Relaxed structures from a DFT study of Zr on Ga's site at the extrinsic stacking fault on (111) in GaAs (F-43m)

They can include metastable forms, forms that only their symmetry keeps from distorting, and reference structures, such as a clean host or a free molecule. Many lattices were held, and may come from another functional. Learned potentials proposed many of the starting structures, and made any amorphous part.

A periodic cell with the fault and a point defect at one site (84 As, 83 Ga and 1 Zr atoms, charge +1), relaxed in r2SCAN:
168
Lattice="12.0318 -6.9465 0 0 13.8931 0 0 0 22.9622" pbc="T T T"
As 6.016 -3.473 2.441
As 10.021 -3.468 2.447
As 4.02 0.002 2.447
As 8.022 0 2.443
As 2.013 3.479 2.447
As 6.018 3.474 2.441
As 10.026 3.464 2.446
As 0.001 6.945 2.441
As 4.012 6.946 2.443
As 8.014 6.949 2.447
As 2.008 10.41 2.447
As 0.001 0 2.574
Ga 8.016 -4.628 3.268
Ga 2.052 -1.184 3.302
Ga 6.024 -1.161 3.269
Ga 10.027 -1.15 3.269
Ga 4.018 2.319 3.268
Ga 8.016 2.311 3.269
Ga 0.001 2.368 3.302
Ga 2.007 5.797 3.269
Ga 6.01 5.786 3.269
Ga 9.983 5.763 3.303
Ga 0.001 9.255 3.268
Ga 4.018 9.257 3.269
As 8.02 -4.63 5.717
As 2.017 -1.164 5.741
As 6.019 -1.159 5.718
As 10.027 -1.156 5.718
As 0.001 2.327 5.741
As 4.014 2.317 5.717
As 8.02 2.314 5.718
As 2.006 5.791 5.718
As 6.015 5.787 5.718
As 10.017 5.782 5.742
As 0.001 9.259 5.717
As 4.014 9.26 5.718
Ga 10.022 -5.786 6.545
Ga 8.024 -2.314 6.543
Ga 2.013 1.161 6.545
Ga 6.017 1.156 6.543
Ga 10.026 1.159 6.543
Ga 4.01 4.632 6.543
Ga 2.008 8.105 6.543
Ga 6.017 8.102 6.543
Ga 0.002 11.571 6.545
Ga 4.025 -2.323 6.553
Ga 0.001 4.646 6.554
Ga 8.01 4.623 6.554
As 10.027 -5.789 9.009
As 4.015 -2.318 9.015
As 8.023 -2.316 9.007
As 2.007 1.158 9.009
As 6.016 1.157 9.007
As 10.027 1.158 9.007
As 0.001 4.635 9.015
As 4.011 4.631 9.007
As 8.018 4.629 9.015
As 2.006 8.105 9.007
As 6.017 8.103 9.007
As 0.001 11.576 9.009
Ga 8.021 -4.631 9.825
Ga 2.007 -1.159 9.824
Ga 6.019 -1.157 9.826
Ga 10.025 -1.156 9.827
Ga 0.001 2.316 9.825
Ga 4.012 2.315 9.825
Ga 8.021 2.312 9.827
Ga 2.008 5.79 9.826
Ga 6.013 5.789 9.827
Ga 10.026 5.788 9.825
Ga 0.001 9.261 9.825
Ga 4.012 9.258 9.826
As 8.021 -4.631 12.276
As 2.006 -1.158 12.275
As 6.018 -1.157 12.276
As 10.025 -1.157 12.276
As 0.001 2.315 12.276
As 4.012 2.316 12.276
As 8.022 2.314 12.276
As 2.007 5.79 12.276
As 6.015 5.79 12.276
As 10.027 5.789 12.275
As 0.001 9.261 12.276
As 4.011 9.26 12.276
Ga 6.014 -3.472 13.092
Ga 10.027 -3.473 13.092
Ga 0 0 13.095
Ga 4.012 0 13.092
Ga 8.021 0 13.098
Ga 2.006 3.474 13.092
Ga 6.018 3.474 13.093
Ga 10.026 3.473 13.092
Ga 0 6.944 13.093
Ga 4.011 6.946 13.098
Ga 8.021 6.946 13.092
Ga 2.006 10.419 13.092
As 6.01 -3.47 15.561
As 10.026 -3.472 15.563
As 0.001 0 15.566
As 4.013 0.001 15.563
As 8.021 0 15.568
As 2.007 3.475 15.563
As 6.022 3.477 15.561
As 10.026 3.472 15.563
As 0 6.94 15.561
As 4.011 6.947 15.568
As 8.02 6.947 15.563
As 2.006 10.418 15.563
Ga 8.016 -4.627 16.366
Ga 2.008 -1.159 16.373
Ga 6.016 -1.157 16.381
Ga 10.026 -1.158 16.381
Ga 0.001 2.318 16.373
Ga 4.017 2.32 16.366
Ga 8.022 2.315 16.381
Ga 2.006 5.789 16.381
Ga 6.016 5.79 16.381
Ga 10.025 5.788 16.373
Ga 0 9.255 16.366
Ga 4.011 9.262 16.381
As 8.003 -4.62 18.821
As 2.013 -1.162 18.834
As 6.017 -1.158 18.84
As 10.026 -1.157 18.84
As 0 2.324 18.834
As 4.029 2.327 18.822
As 8.02 2.315 18.84
As 2.005 5.79 18.84
As 6.015 5.789 18.84
As 10.019 5.784 18.834
As 0 9.24 18.822
As 4.011 9.261 18.84
Ga 10.009 -5.778 19.597
Ga 2.024 1.168 19.598
Ga 0.001 11.557 19.597
Ga 4.018 -2.32 19.656
Ga 8.023 -2.311 19.656
Ga 6.019 1.154 19.656
Ga 10.021 1.157 19.656
Ga 0 4.639 19.657
Ga 4.009 4.636 19.656
Ga 8.014 4.627 19.657
Ga 2.01 8.104 19.656
Ga 6.013 8.101 19.656
As 9.916 -5.726 22.074
As 4.019 -2.32 22.116
As 8.006 -2.301 22.116
As 10.022 1.138 22.116
As 2.117 1.221 22.074
As 6.036 1.164 22.116
As 0 4.639 22.117
As 4.026 4.645 22.116
As 8.014 4.626 22.117
As 2.01 8.083 22.116
As 5.996 8.11 22.116
As 0.002 11.449 22.074
Zr 0.001 -0.001 22.942
Ga 6.021 -3.476 22.951
Ga 10.012 -3.414 22.958
Ga 4.07 -0.017 22.958
Ga 8.021 0 22.953
Ga 9.984 3.431 22.958
Ga 2.021 3.532 22.958
Ga 6.012 3.471 22.951
Ga 4.011 6.946 22.953
Ga 7.963 6.929 22.958
Ga 0 6.951 22.951
Ga 2.051 10.376 22.958
